Relaxed structures from a DFT study of C at the Σ5 (310)[001] symmetric tilt grain boundary in fcc Cu

They can include metastable forms and reference structures, such as a clean host or a free molecule. Learned potentials proposed many of the starting structures, and made any amorphous part.

A bicrystal and its third vector (CCu160), relaxed in r2SCAN:
161
Lattice="7.1513 5.6536 0 -7.1513 5.6536 0 0 -0.0001 23.2128" pbc="T T T"
Cu 0.904 0.907 -0.001
Cu -4.467 4.715 -0.001
Cu -0.896 4.719 -0.001
Cu 2.684 4.724 -0.001
Cu -2.687 6.56 -0.001
Cu 0.89 6.554 0
Cu 4.479 6.554 -0.001
Cu -0.887 10.372 0
Cu -2.679 3.134 1.143
Cu 0.898 3.142 1.145
Cu -2.68 8.795 1.145
Cu 0.896 8.788 1.143
Cu 2.684 7.061 1.546
Cu -0.886 1.411 1.553
Cu -4.467 7.067 1.563
Cu -0.896 7.064 1.553
Cu -6.254 5.361 2.09
Cu -2.681 5.361 2.09
Cu 0.894 5.365 2.094
Cu 4.475 5.365 2.093
Cu -4.467 3.7 2.693
Cu -0.894 3.703 2.691
Cu 2.684 3.704 2.697
Cu -0.889 9.356 2.691
Cu 0.897 1.962 3.279
Cu -2.68 7.615 3.279
Cu 0.896 7.614 3.276
Cu 4.473 7.614 3.276
Cu -4.467 5.937 3.817
Cu -0.895 5.938 3.811
Cu 2.684 5.939 3.81
Cu 6.264 5.938 3.811
Cu -2.681 4.243 4.375
Cu 0.893 4.245 4.369
Cu 4.475 4.245 4.369
Cu 0.898 9.897 4.375
Cu -0.893 2.544 4.952
Cu 2.684 2.545 4.956
Cu -0.889 8.197 4.952
Cu 2.684 8.196 4.953
Cu 0.899 0.842 5.518
Cu -2.682 6.496 5.519
Cu 0.892 6.497 5.512
Cu 4.476 6.497 5.512
Cu -4.467 4.802 6.072
Cu -0.898 4.809 6.066
Cu 2.684 4.812 6.058
Cu -0.885 10.462 6.065
Cu -2.682 3.106 6.638
Cu 0.894 3.11 6.624
Cu -2.677 8.764 6.624
Cu 0.9 8.76 6.638
Cu -0.889 1.405 7.211
Cu -4.467 7.053 7.221
Cu -0.894 7.058 7.211
Cu 2.684 7.061 7.208
Cu -6.246 5.368 7.782
Cu -2.688 5.368 7.782
Cu 0.892 5.368 7.759
Cu 4.476 5.368 7.759
Cu -4.467 3.695 8.328
Cu -0.894 3.694 8.307
Cu 2.684 3.695 8.289
Cu -0.889 9.348 8.307
Cu 0.885 1.969 8.87
Cu -2.669 7.623 8.87
Cu 0.896 7.591 8.889
Cu 4.472 7.591 8.889
Cu -0.896 5.939 9.504
Cu 2.684 5.928 9.473
Cu 6.264 5.939 9.504
Cu -4.467 5.958 9.542
Cu -2.668 4.206 10.028
Cu 0.903 4.264 10.022
Cu 4.466 4.264 10.022
Cu 0.885 9.86 10.028
Cu -0.896 2.518 10.449
Cu 2.684 2.577 10.433
Cu -0.887 8.171 10.449
Cu 2.684 8.122 10.457
Cu 0.736 0.909 11.605
Cu -4.467 4.655 11.606
Cu -0.866 4.712 11.606
Cu 2.684 4.819 11.606
C -4.467 6.629 11.605
Cu -2.519 6.563 11.605
Cu 0.846 6.594 11.605
Cu 4.522 6.594 11.607
Cu -0.917 10.365 11.606
Cu -0.896 2.518 12.763
Cu 2.684 2.576 12.778
Cu 2.684 8.122 12.754
Cu -0.887 8.171 12.763
Cu -2.669 4.206 13.184
Cu 0.903 4.264 13.189
Cu 4.466 4.264 13.189
Cu 0.885 9.86 13.184
Cu -0.895 5.939 13.708
Cu 2.684 5.928 13.739
Cu 6.264 5.939 13.708
Cu -4.468 5.958 13.67
Cu 0.885 1.969 14.341
Cu -2.668 7.622 14.341
Cu 0.896 7.591 14.322
Cu 4.472 7.591 14.323
Cu -4.467 3.695 14.884
Cu -0.894 3.694 14.905
Cu 2.684 3.695 14.922
Cu -0.889 9.347 14.905
Cu -6.246 5.368 15.429
Cu -2.688 5.368 15.429
Cu 0.892 5.368 15.452
Cu 4.476 5.368 15.452
Cu -0.889 1.404 16
Cu -4.467 7.053 15.991
Cu -0.894 7.058 16.001
Cu 2.684 7.061 16.004
Cu -2.682 3.106 16.574
Cu 0.894 3.11 16.587
Cu -2.677 8.763 16.587
Cu 0.899 8.76 16.574
Cu -4.467 4.802 17.14
Cu -0.898 4.808 17.146
Cu -0.885 10.462 17.146
Cu 2.684 4.811 17.153
Cu 0.899 0.842 17.693
Cu -2.682 6.495 17.693
Cu 0.892 6.497 17.7
Cu 4.476 6.497 17.7
Cu -0.894 2.543 18.26
Cu 2.684 2.545 18.256
Cu -0.889 8.197 18.26
Cu 2.684 8.196 18.259
Cu -2.681 4.243 18.837
Cu 0.893 4.244 18.842
Cu 4.475 4.244 18.843
Cu 0.898 9.897 18.837
Cu -4.467 5.936 19.395
Cu -0.895 5.938 19.401
Cu 2.684 5.939 19.402
Cu 6.264 5.938 19.401
Cu 0.898 1.961 19.933
Cu -2.68 7.615 19.933
Cu 0.896 7.614 19.936
Cu 4.473 7.614 19.936
Cu -4.467 3.7 20.519
Cu -0.893 3.703 20.521
Cu 2.684 3.703 20.515
Cu -0.889 9.356 20.521
Cu -6.254 5.361 21.121
Cu -2.68 5.361 21.121
Cu 0.894 5.365 21.118
Cu 4.475 5.365 21.118
Cu -4.467 7.067 21.649
Cu -0.886 1.41 21.659
Cu -0.897 7.064 21.659
Cu 2.684 7.061 21.665
Cu -2.679 3.134 22.069
Cu 0.898 3.141 22.067
Cu -2.68 8.795 22.067
Cu 0.896 8.787 22.069

A bicrystal and its third vector (CCu80), relaxed in r2SCAN:
81
Lattice="3.5757 5.6536 -0.0001 -3.5757 5.6536 0 -0.0001 -0.0002 23.2656" pbc="T T T"
Cu -0.893 4.718 0.001
Cu 2.683 4.714 0.001
Cu -2.683 6.557 0.001
Cu 0.897 6.556 0.001
Cu 0.896 3.138 1.145
Cu 0.894 8.792 1.145
Cu -0.893 1.411 1.558
Cu -0.893 7.066 1.557
Cu -2.681 5.364 2.093
Cu 0.896 5.364 2.093
Cu -0.893 3.703 2.693
Cu -0.893 9.357 2.694
Cu 0.894 1.962 3.279
Cu 0.896 7.616 3.279
Cu -0.893 5.941 3.815
Cu 2.683 5.939 3.814
Cu -2.681 4.245 4.372
Cu 0.896 4.245 4.372
Cu -0.893 2.545 4.955
Cu -0.893 8.2 4.958
Cu -2.68 6.498 5.516
Cu 0.894 6.498 5.516
Cu -0.893 4.808 6.063
Cu 2.683 4.813 6.067
Cu 0.894 3.113 6.631
Cu 0.896 8.767 6.631
Cu -0.893 7.059 7.221
Cu 2.683 7.06 7.216
Cu -2.672 5.373 7.77
Cu 0.887 5.373 7.77
Cu -0.893 3.706 8.317
Cu -0.893 9.355 8.305
Cu 0.883 1.962 8.871
Cu 0.907 7.615 8.871
Cu 2.683 5.936 9.51
Cu -0.893 5.952 9.537
Cu 0.902 4.235 10.018
Cu 0.888 9.888 10.018
Cu -0.893 8.203 10.447
Cu -0.893 2.522 10.464
Cu -0.893 4.683 11.634
Cu 2.683 4.706 11.634
Cu -2.851 6.569 11.636
C -0.893 6.632 11.632
Cu 1.066 6.569 11.635
Cu -0.893 2.523 12.805
Cu -0.893 8.202 12.82
Cu 0.902 4.234 13.25
Cu 0.887 9.888 13.25
Cu -0.893 5.952 13.731
Cu 2.683 5.936 13.758
Cu 0.883 1.961 14.397
Cu 0.907 7.615 14.397
Cu -0.893 3.706 14.951
Cu -0.893 9.355 14.962
Cu -2.672 5.373 15.498
Cu 0.886 5.373 15.498
Cu -0.893 7.058 16.047
Cu 2.683 7.06 16.053
Cu 0.894 3.113 16.637
Cu 0.896 8.766 16.637
Cu -0.893 4.807 17.206
Cu 2.683 4.813 17.201
Cu -2.68 6.497 17.752
Cu 0.894 6.497 17.752
Cu -0.893 2.544 18.313
Cu -0.893 8.2 18.31
Cu -2.681 4.245 18.896
Cu 0.896 4.245 18.896
Cu -0.893 5.94 19.453
Cu 2.683 5.938 19.454
Cu 0.894 1.961 19.989
Cu 0.896 7.615 19.989
Cu -0.893 3.703 20.575
Cu -0.893 9.357 20.574
Cu -2.682 5.363 21.175
Cu 0.896 5.363 21.175
Cu -0.893 1.411 21.71
Cu -0.893 7.066 21.711
Cu 0.896 3.138 22.123
Cu 0.894 8.791 22.123
